Relaxed point defects in CuIn2Mg4AgAlLiS10 (P21)

Each is one defect in a periodic cell, named by the atoms that it adds and removes. Nearby atoms may have rearranged, and its site needn't be the most stable one. Unless it was free, the lattice is the bulk crystal's, which may come from another functional.

Li in place of one Mg atom (Ag8Al8Cu8In16Li9Mg31S80, charge -1), relaxed in r2SCAN:
160
Lattice="8.0104 -12.9429 0.0352 8.0104 12.9429 0.0352 -1.9286 0 17.0889" pbc="T T T"
S 6.005 -7.22 1.025
S 5.998 -0.744 1.038
S 6.001 5.724 1.032
In 5.995 -3.234 1.138
S 14.018 -0.739 1.075
In 5.987 3.236 1.14
In 5.998 9.724 1.142
In 6.046 -9.718 1.163
Cu 2.006 -3.203 1.204
Cu 10.019 -3.201 1.237
S 1.996 -0.887 1.231
Cu 1.978 3.26 1.213
Cu 10.024 3.266 1.237
S 10.014 -7.358 1.259
S 10.021 -0.881 1.261
S 10.017 5.585 1.26
S 8.08 -4.024 2.245
S 8.082 2.449 2.248
S 8.087 -10.48 2.275
Mg 4.049 -6.489 2.281
Mg 7.958 -6.502 2.319
S 3.916 -4.023 2.268
S 11.929 -4.02 2.304
Mg -0.041 0.047 2.275
Mg 4.023 0.005 2.279
Mg 7.97 -0.008 2.284
Mg 12.052 0.014 2.322
S 3.91 2.46 2.268
S 11.934 2.464 2.296
Mg 4.028 6.463 2.28
Mg 7.968 6.461 2.281
S 8.08 8.915 2.253
Li 7.911 -9.72 4.577
S 4.19 -7.286 4.584
S 7.819 -7.284 4.596
Mg 4.032 -3.272 4.61
Mg 7.936 -3.287 4.573
Mg 12.047 -3.269 4.645
S 4.182 -0.817 4.583
S 7.825 -0.821 4.595
S 12.198 -0.825 4.617
Mg 3.992 3.187 4.629
Mg 7.944 3.197 4.572
S 4.194 5.654 4.584
S 7.832 5.654 4.594
Mg 7.937 9.678 4.575
S 7.818 12.111 4.598
Mg 12.099 3.183 4.651
Ag 9.983 -6.504 5.617
Ag 1.984 0.043 5.598
Ag 10.014 -0.005 5.643
Ag 10.023 6.45 5.644
S 6.015 -10.714 5.696
Al 6.033 -6.49 5.651
S 5.993 -4.215 5.712
S 1.952 -3.938 5.702
S 9.97 -3.929 5.739
Al 6 -0.023 5.669
Al 14.014 0.014 5.708
S 6.004 2.237 5.692
S 9.974 2.549 5.727
S 1.92 2.559 5.669
Al 6.005 6.443 5.671
S 6.003 8.704 5.704
S 6.093 -7.28 7.798
S 6.084 -0.805 7.804
S 14.096 -0.828 7.837
S 6.091 5.655 7.803
Li 6.128 -9.757 7.906
Li 6.109 -3.265 7.961
In 1.994 3.21 8.006
Li 6.108 3.193 7.953
Li 6.112 9.667 7.958
S 9.988 -7.248 8.096
In 1.999 -3.24 8.077
In 10.013 -3.24 8.111
S 1.975 -0.773 8.058
S 9.988 -0.767 8.107
In 10.019 3.224 8.104
S 9.984 5.697 8.108
In 4.106 -6.481 9.024
In 4.086 0.009 9.032
In 4.085 6.453 9.034
S 4.11 -4.008 9.065
S 12.124 -4.015 9.099
In 12.117 -0.001 9.064
S 4.105 2.471 9.062
S 12.133 2.469 9.098
Li 7.989 -6.509 9.191
Li -0.029 -0.024 9.154
Li 7.984 -0.03 9.2
Li 7.984 6.437 9.201
S 8.024 -10.511 9.348
S 8.015 -4.041 9.357
S 8.019 2.43 9.354
S 8.014 8.895 9.359
S 4.13 -7.155 11.418
S 0.081 -0.987 11.419
S 4.128 -0.683 11.418
S 4.133 5.786 11.427
Al 8.1 -9.724 11.465
S 8.094 -7.46 11.455
Al 8.095 -3.251 11.482
Ag 4.087 -3.236 11.514
Ag 12.099 -3.233 11.547
S 8.091 -0.989 11.46
S 12.142 -0.68 11.455
Ag 4.089 3.229 11.508
Al 8.099 3.218 11.481
Ag 12.103 3.229 11.549
S 8.091 5.481 11.459
Al 8.094 9.695 11.482
Mg 10.061 -6.501 12.548
S 1.896 -4.04 12.547
Mg 2.05 -0.024 12.516
S 1.9 2.432 12.541
Mg 10.064 6.444 12.546
S 6.281 -10.507 12.567
Mg 6.156 -6.501 12.583
S 6.273 -4.041 12.567
S 9.909 -4.041 12.58
Mg 6.15 -0.027 12.586
Mg 10.065 -0.027 12.551
Mg 14.165 -0.018 12.621
S 6.275 2.429 12.566
S 9.909 2.43 12.584
Mg 6.155 6.447 12.588
S 6.272 8.904 12.569
Mg 2.054 3.242 14.849
Mg 6.121 -9.71 14.888
S 6.02 -7.25 14.901
Mg 2.051 -3.226 14.856
Mg 6.124 -3.237 14.883
Mg 10.064 -3.231 14.891
S 2.159 -0.772 14.854
S 6.016 -0.78 14.907
S 10.179 -0.775 14.889
Mg 6.124 3.235 14.881
Mg 10.07 3.241 14.897
S 2.165 5.699 14.851
S 6.018 5.692 14.907
S 10.176 5.698 14.882
Mg 6.124 9.713 14.884
S 6.017 12.166 14.904
Cu 4.079 -6.442 15.922
S 4.077 -4.12 15.897
Cu 4.074 0.032 15.926
S 4.081 2.353 15.898
S 12.088 2.356 15.933
Cu 4.076 6.504 15.924
S 4.081 8.825 15.904
In 8.098 -6.463 16.039
In 0.083 0.018 16.008
In 8.103 0.01 16.032
Cu 12.09 0.038 15.966
In 8.104 6.48 16.032
S 8.093 -3.974 16.124
S 0.089 2.501 16.085
S 8.091 2.495 16.123
S 8.092 8.967 16.126

Mg in place of one In atom (Ag8Al8Cu8In15Li8Mg33S80, charge -1), relaxed in r2SCAN:
160
Lattice="8.0104 -12.9429 0.0352 8.0104 12.9429 0.0352 -1.9286 0 17.0889" pbc="T T T"
S 5.999 -7.214 1.033
S 5.996 -0.741 1.033
S 6.003 5.729 1.029
In 5.995 -9.702 1.137
In 5.991 -3.226 1.136
S 14.014 -0.742 1.071
In 5.989 3.24 1.136
In 5.994 9.716 1.136
Cu 2.007 -3.202 1.201
Cu 10.016 -3.202 1.237
S 2.007 -0.882 1.22
Cu 2.008 3.265 1.212
Cu 10.017 3.266 1.237
S 10.017 -7.355 1.257
S 10.014 -0.882 1.258
S 10.017 5.587 1.26
S 8.073 -10.492 2.253
Mg 4.035 -6.472 2.279
Mg 7.969 -6.479 2.285
S 3.915 -4.015 2.273
S 8.075 -4.019 2.251
S 11.927 -4.013 2.305
Mg -0.037 -0.003 2.256
Mg 4.029 0.006 2.288
Mg 7.965 -0.005 2.283
Mg 12.045 0 2.314
S 8.078 2.45 2.251
S 3.922 2.46 2.277
S 11.926 2.456 2.307
Mg 4.036 6.469 2.28
Mg 7.966 6.464 2.283
S 8.079 8.921 2.252
Mg 7.986 -9.749 4.597
S 4.191 -7.292 4.579
S 7.823 -7.28 4.587
Mg 4.033 -3.267 4.618
Mg 7.943 -3.27 4.579
S 4.187 -0.818 4.585
S 7.824 -0.816 4.588
S 12.2 -0.818 4.615
Mg 3.996 3.193 4.646
Mg 7.937 3.199 4.576
S 4.198 5.66 4.573
S 7.828 5.656 4.59
Mg 7.946 9.676 4.578
S 7.828 12.125 4.597
Mg 12.044 -3.275 4.652
Mg 12.054 3.193 4.652
Ag 1.999 0.067 5.624
Ag 10.013 6.452 5.648
S 6.01 -10.706 5.697
Al 6.009 -6.497 5.675
Ag 10.016 -6.518 5.7
S 6.004 -4.232 5.702
S 1.957 -3.939 5.704
S 9.966 -3.935 5.731
Al 6.002 -0.024 5.682
Ag 10.007 -0.019 5.655
Al 14.018 -0.02 5.711
S 6.009 2.234 5.692
S 9.967 2.538 5.734
S 1.956 2.575 5.725
Al 6.002 6.443 5.682
S 6.009 8.71 5.697
S 6.09 -7.295 7.798
S 6.073 -0.82 7.8
S 14.1 -0.825 7.834
S 6.087 5.658 7.801
Li 6.168 -9.77 7.985
Li 6.11 -3.27 7.961
Li 6.087 3.184 7.971
Li 6.114 9.659 7.961
S 9.971 -7.288 8.113
In 10.016 -3.276 8.122
In 2.002 -3.234 8.088
S 1.978 -0.779 8.065
S 9.984 -0.796 8.106
Mg 1.971 3.217 8.08
In 10.007 3.215 8.121
S 9.98 5.686 8.104
In 4.095 -6.491 9.035
In 4.085 0.073 9.029
S 4.083 2.491 9.012
In 4.042 6.419 9.016
S 4.115 -4.022 9.061
S 12.131 -4.033 9.094
In 12.104 -0.019 9.068
S 12.13 2.452 9.088
Li 8.015 -6.529 9.196
Li -0.021 0.011 9.16
Li 7.974 -0.047 9.194
Li 7.974 6.428 9.2
S 8.028 -10.524 9.363
S 8.006 -4.05 9.361
S 8.014 2.415 9.362
S 8.016 8.884 9.363
Al 8.078 -9.749 11.442
S 4.125 -7.171 11.424
S 0.078 -0.995 11.42
S 4.123 -0.694 11.407
Ag 4.065 3.207 11.443
S 4.129 5.778 11.423
S 8.079 -7.47 11.469
Al 8.088 -3.258 11.482
Ag 12.091 -3.259 11.538
Ag 4.086 -3.233 11.507
S 8.085 -0.994 11.464
S 12.138 -0.699 11.455
Al 8.087 3.211 11.485
Ag 12.105 3.212 11.547
S 8.091 5.474 11.462
Al 8.09 9.691 11.482
Mg 10.058 -6.524 12.532
S 1.894 -4.052 12.542
Mg 2.054 -0.018 12.495
Mg 10.06 -0.038 12.545
S 1.884 2.426 12.547
Mg 10.06 6.436 12.546
S 6.265 -10.521 12.592
Mg 6.155 -6.512 12.584
S 6.267 -4.051 12.569
S 9.899 -4.057 12.58
Mg 6.134 -0.026 12.573
Mg 14.164 -0.023 12.612
S 6.263 2.428 12.564
S 9.905 2.418 12.581
Mg 6.142 6.435 12.575
S 6.271 8.892 12.568
Mg 2.049 -3.23 14.843
S 2.163 -0.776 14.844
Mg 2.046 3.234 14.837
Mg 6.127 -9.712 14.884
S 6.013 -7.254 14.913
Mg 6.123 -3.239 14.876
Mg 10.06 -3.239 14.88
S 6.015 -0.782 14.904
S 10.175 -0.781 14.889
Mg 6.12 3.23 14.872
Mg 10.061 3.235 14.884
S 2.167 5.693 14.852
S 6.017 5.688 14.905
S 10.175 5.692 14.889
Mg 6.126 9.705 14.875
S 6.017 12.16 14.904
Cu 4.075 -6.437 15.925
S 4.075 -4.116 15.901
Cu 4.072 0.031 15.92
S 4.076 2.352 15.901
S 12.086 2.351 15.938
Cu 4.077 6.503 15.919
S 4.08 8.825 15.901
In 8.102 -6.465 16.023
In 0.091 0.012 15.986
In 8.097 0.007 16.025
Cu 12.088 0.03 15.958
In 8.098 6.478 16.027
S 8.091 -3.976 16.125
S 0.084 2.496 16.099
S 8.09 2.493 16.124
S 8.093 8.965 16.125

One Li vacancy (Ag8Al8Cu8In16Li7Mg32S80, charge -1), relaxed in r2SCAN:
159
Lattice="8.0104 -12.9429 0.0352 8.0104 12.9429 0.0352 -1.9286 0 17.0889" pbc="T T T"
S 6 -7.218 1.034
S 6.001 -0.736 1.031
S 5.999 5.728 1.03
In 5.993 -9.705 1.142
In 5.992 -3.221 1.137
S 14.01 -0.745 1.07
In 5.993 9.711 1.136
Cu 2.007 -3.201 1.198
Cu 10.014 -3.2 1.233
S 2.008 -0.881 1.218
In 5.994 3.239 1.156
Cu 2.009 3.266 1.203
Cu 10.011 3.266 1.248
S 10.018 -7.355 1.256
S 10.011 -0.88 1.253
S 10.011 5.588 1.257
S 8.076 -4.024 2.249
Mg -0.04 -0.006 2.248
S 8.08 8.922 2.25
S 8.079 -10.492 2.256
Mg 4.03 -6.475 2.275
Mg 7.969 -6.48 2.282
S 3.916 -4.019 2.267
S 11.923 -4.015 2.301
Mg 4.034 0.012 2.286
Mg 7.967 0.009 2.29
Mg 12.039 -0.001 2.313
S 3.91 2.466 2.281
S 8.08 2.463 2.276
S 11.925 2.457 2.314
Mg 4.038 6.465 2.29
Mg 7.961 6.459 2.294
Mg 7.95 -9.743 4.587
S 4.185 -7.289 4.58
S 7.822 -7.286 4.592
Mg 4.029 -3.272 4.613
Mg 7.94 -3.27 4.575
Mg 12.039 -3.272 4.647
S 4.186 -0.831 4.571
S 7.824 -0.828 4.582
S 12.192 -0.813 4.618
Mg 7.899 3.191 4.634
S 4.195 5.657 4.583
S 7.814 5.659 4.594
Mg 7.941 9.673 4.577
S 7.823 12.131 4.594
Mg 4.058 3.186 4.656
Mg 12.028 3.197 4.664
Ag 2.008 -0.005 5.617
Ag 9.995 -0.001 5.649
S 6.001 -10.704 5.7
Al 5.999 -6.499 5.675
Ag 10.018 -6.501 5.662
S 6.001 -4.24 5.696
S 1.954 -3.936 5.708
S 9.962 -3.939 5.738
Al 6.002 -0.003 5.669
Al 14.01 -0.023 5.712
S 5.991 2.215 5.713
S 1.948 2.544 5.71
Ag 9.997 6.448 5.653
Al 6.001 6.454 5.712
S 6 8.73 5.69
S 9.962 2.548 5.754
S 6.086 -7.289 7.801
S 6.073 -0.852 7.782
S 14.09 -0.814 7.837
S 6.093 5.636 7.79
Li 6.118 -9.75 7.963
Li 6.108 -3.287 7.956
Li 6.107 9.661 7.959
S 9.985 -7.26 8.114
In 10.009 -3.252 8.122
In 2.001 -3.232 8.09
S 1.983 -0.769 8.074
S 9.978 -0.779 8.104
In 2.048 3.207 8.111
S 9.976 5.681 8.103
In 9.937 3.199 8.153
In 4.077 -6.498 9.035
In 4.116 0.064 9.005
S 4.212 2.503 8.956
In 4.129 6.435 8.999
S 4.112 -4.027 9.059
S 12.116 -4.019 9.097
In 12.094 0.005 9.071
S 12.112 2.467 9.081
Li 7.989 -6.518 9.2
Li -0.023 -0.033 9.161
Li 7.959 -0.011 9.18
Li 7.953 6.407 9.183
S 8.02 -10.52 9.361
S 8.007 -4.057 9.361
S 7.984 2.41 9.387
S 8.016 8.89 9.359
S 4.132 -7.169 11.424
S 0.08 -0.994 11.424
S 8.089 -0.993 11.45
S 4.133 -0.681 11.391
Ag 4.095 3.199 11.394
S 4.128 5.776 11.404
Al 8.101 -9.733 11.48
S 8.089 -7.468 11.463
Al 8.09 -3.251 11.48
Ag 12.098 -3.252 11.542
Ag 4.086 -3.224 11.502
S 12.138 -0.694 11.453
Al 8.1 3.2 11.472
Ag 12.095 3.216 11.541
S 8.101 5.475 11.462
Al 8.094 9.685 11.48
Mg 10.073 -6.51 12.53
S 1.9 -4.051 12.541
Mg 2.065 -0.028 12.492
Mg 10.058 -0.027 12.54
S 1.914 2.43 12.535
Mg 10.06 6.431 12.547
S 6.278 -10.522 12.57
Mg 6.154 -6.503 12.584
S 9.902 -4.051 12.577
S 6.268 -4.047 12.564
Mg 6.146 -0.017 12.566
Mg 14.161 -0.032 12.616
S 6.266 2.431 12.572
S 9.915 2.422 12.603
Mg 6.15 6.42 12.566
S 6.275 8.885 12.564
Mg 2.052 -3.232 14.844
S 2.168 -0.775 14.842
Mg 2.061 3.235 14.844
S 2.167 5.695 14.846
Mg 6.126 -9.712 14.88
S 6.017 -7.255 14.909
Mg 6.126 -3.234 14.873
Mg 10.061 -3.233 14.879
S 6.016 -0.78 14.895
S 10.174 -0.777 14.886
Mg 6.123 3.228 14.875
Mg 10.059 3.238 14.894
S 6.015 5.688 14.903
S 10.179 5.696 14.895
Mg 6.125 9.699 14.872
S 6.018 12.157 14.906
Cu 4.079 -6.437 15.925
S 4.08 -4.115 15.902
Cu 4.078 0.034 15.917
S 12.09 2.35 15.942
S 4.081 2.354 15.914
Cu 4.077 6.501 15.92
S 4.077 8.823 15.9
In 8.105 -6.463 16.025
In 0.095 0.008 15.986
In 8.096 0.011 16.021
Cu 12.086 0.029 15.958
In 8.096 6.478 16.024
S 8.093 -3.976 16.122
S 0.087 2.494 16.088
S 8.089 2.495 16.135
S 8.093 8.967 16.122

Mg in place of one Al atom (Ag8Al7Cu8In16Li8Mg33S80, charge -1), relaxed in r2SCAN:
160
Lattice="8.0104 -12.9429 0.0352 8.0104 12.9429 0.0352 -1.9286 0 17.0889" pbc="T T T"
S 6.003 -7.227 1.033
S 6.003 -0.74 1.026
S 6.004 5.727 1.038
In 5.997 -9.709 1.141
In 5.995 -3.219 1.146
S 14.017 -0.734 1.078
In 5.996 9.724 1.141
Cu 2.012 -3.204 1.196
Cu 10.015 -3.203 1.232
S 1.995 -0.888 1.208
S 10.035 -0.885 1.235
In 5.996 3.233 1.155
Cu 2.014 3.264 1.209
Cu 10.014 3.265 1.242
S 10.022 -7.358 1.261
S 10.014 5.585 1.259
S 8.08 -4.043 2.236
S 8.083 -10.491 2.262
Mg 4.037 -6.479 2.276
Mg 7.969 -6.485 2.283
S 3.918 -4.036 2.254
S 11.928 -4.002 2.307
Mg -0.031 -0.007 2.262
Mg 4.025 -0.016 2.294
Mg 7.986 -0.018 2.289
Mg 12.041 -0.001 2.321
S 3.917 2.459 2.28
S 8.084 2.456 2.26
S 11.926 2.458 2.313
Mg 4.039 6.483 2.276
Mg 7.968 6.479 2.28
S 8.081 8.936 2.255
S 4.106 -0.861 4.521
S 7.932 -0.86 4.519
Mg 7.95 -9.739 4.589
S 4.196 -7.288 4.584
S 7.823 -7.285 4.598
Mg 4.018 -3.251 4.595
Mg 7.962 -3.251 4.559
S 12.213 -0.812 4.624
Mg 4.067 3.224 4.633
Mg 7.919 3.233 4.592
S 4.182 5.695 4.58
S 7.836 5.701 4.59
Mg 7.951 9.682 4.586
S 7.831 12.135 4.608
Mg 12.039 -3.265 4.657
Mg 12.048 3.201 4.658
Ag 2.027 -0.012 5.623
Ag 10.004 -0.01 5.632
S 6.009 -10.7 5.712
Al 6.005 -6.473 5.677
Ag 10.004 -6.491 5.669
S 6.006 -4.223 5.695
S 1.952 -3.945 5.72
Mg 6.022 -0.001 5.725
Al 14.022 -0.021 5.712
S 6.012 2.412 5.746
S 1.961 2.552 5.708
S 9.971 2.554 5.737
Al 6.005 6.464 5.676
Ag 10.023 6.456 5.661
S 6.006 8.731 5.708
S 9.973 -3.948 5.756
S 6.085 -7.282 7.804
S 14.105 -0.806 7.844
S 6.09 5.701 7.818
Li 6.114 -9.739 7.965
Li 6.11 -3.274 7.983
S 6.122 -0.879 7.99
Li 6.096 3.237 7.968
Li 6.113 9.678 7.967
S 9.987 -7.261 8.12
In 2.004 -3.218 8.081
In 9.994 -3.227 8.119
S 1.99 -0.758 8.098
S 9.978 -0.757 8.109
In 2.019 3.206 8.09
In 9.993 3.218 8.115
S 9.977 5.69 8.114
In 4.085 -6.484 9.042
In 4.087 6.483 9.042
S 4.102 -4.021 9.075
S 12.114 -3.991 9.101
In 4.139 -0.047 9.083
In 12.103 -0.006 9.07
S 4.114 2.441 9.09
S 12.119 2.464 9.096
Li 7.986 -6.514 9.205
Li -0.017 -0.03 9.173
Li 7.974 -0.039 9.246
Li 7.988 6.452 9.212
S 8.012 -10.515 9.365
S 8.025 -4.065 9.376
S 8.005 2.431 9.372
S 8.019 8.908 9.363
S 4.131 -7.165 11.429
S 0.079 -0.99 11.431
S 4.131 5.786 11.425
Al 8.096 -9.723 11.487
S 8.091 -7.462 11.465
Al 8.098 -3.258 11.493
Ag 4.088 -3.237 11.521
S 8.104 -1 11.498
S 4.107 -0.689 11.486
S 12.144 -0.685 11.456
Ag 4.088 3.227 11.52
Al 8.096 3.222 11.489
Ag 12.098 3.224 11.548
S 8.092 5.486 11.467
Al 8.096 9.692 11.487
Ag 12.096 -3.238 11.555
Mg 2.038 -0.024 12.533
S 6.274 -10.516 12.57
Mg 6.154 -6.499 12.59
Mg 10.064 -6.506 12.553
S 9.913 -4.052 12.589
S 1.893 -4.048 12.552
S 6.274 -4.047 12.575
Mg 6.15 -0.032 12.593
Mg 10.073 -0.03 12.558
Mg 14.164 -0.027 12.62
S 1.892 2.432 12.558
S 6.278 2.428 12.577
S 9.909 2.427 12.588
Mg 6.152 6.444 12.591
Mg 10.064 6.441 12.555
S 6.273 8.898 12.569
Mg 6.128 -9.708 14.883
S 6.018 -7.253 14.91
Mg 2.057 -3.23 14.858
Mg 6.124 -3.234 14.887
Mg 10.068 -3.231 14.89
S 2.161 -0.775 14.863
S 6.021 -0.78 14.911
S 10.192 -0.777 14.889
Mg 2.056 3.238 14.865
Mg 6.124 3.231 14.89
Mg 10.064 3.241 14.892
S 2.169 5.695 14.857
S 6.019 5.689 14.91
S 10.18 5.696 14.893
Mg 6.124 9.706 14.88
S 6.014 12.161 14.9
Cu 4.08 -6.436 15.928
S 4.081 -4.117 15.904
Cu 4.079 0.032 15.925
S 4.081 2.351 15.909
S 12.092 2.352 15.938
Cu 4.08 6.502 15.929
S 4.083 8.823 15.908
In 8.103 -6.463 16.031
In 0.085 0.009 15.994
In 8.109 0.01 16.019
Cu 12.095 0.033 15.967
In 8.103 6.481 16.031
S 8.098 -3.98 16.121
S 0.081 2.496 16.093
S 8.097 2.497 16.127
S 8.092 8.964 16.121
